Relaxed surfaces of ZrC (Fm-3m)

Miller indices refer to the conventional cell with roughly a = 4.7 Å. A slab's termination, or an adsorbate's site, needn't be the most stable one. Unless it was free, the lattice is the bulk crystal's, which may come from another functional.

A (100) slab (4 C and 4 Zr atoms), relaxed in RPBE:
8
Lattice="3.3464 0 0 0 3.3464 0 0 0 22.0988" pbc="T T F"
C 1.673 1.673 7.51
Zr 0 0 7.595
C 0 0 9.857
Zr 1.673 1.673 9.884
Zr 0 0 12.215
C 1.673 1.673 12.242
Zr 1.673 1.673 14.504
C 0 0 14.589

A (100) slab with H added as an adsorbate (16 C, 1 H and 16 Zr atoms), relaxed in RPBE with the first 16 atoms held:
33
Lattice="6.6928 0 0 0 6.6928 0 0 0 22.0988" pbc="T T F"
Zr 0 0 6.345
Zr 3.346 0 6.345
C 1.673 1.673 6.26
C 5.02 1.673 6.26
Zr 0 3.346 6.345
Zr 3.346 3.346 6.345
C 1.673 5.02 6.26
C 5.02 5.02 6.26
C 0 0 8.607
C 3.346 0 8.607
Zr 1.673 1.673 8.634
Zr 5.02 1.673 8.634
C 0 3.346 8.607
C 3.346 3.346 8.607
Zr 1.673 5.02 8.634
Zr 5.02 5.02 8.634
Zr 3.346 3.345 10.938
Zr 0 0.001 10.969
C 1.672 1.67 11.003
C 5.021 1.67 11.003
Zr 0 3.346 10.958
C 1.67 5.021 11.006
C 5.023 5.021 11.006
Zr 3.346 6.692 10.958
Zr 1.701 1.698 13.236
Zr 4.992 1.698 13.236
Zr 1.701 4.989 13.238
Zr 4.992 4.989 13.238
C 0 3.341 13.34
C 3.346 3.34 13.334
C 3.346 6.688 13.339
C 0 6.687 13.389
H 0 0.083 14.517
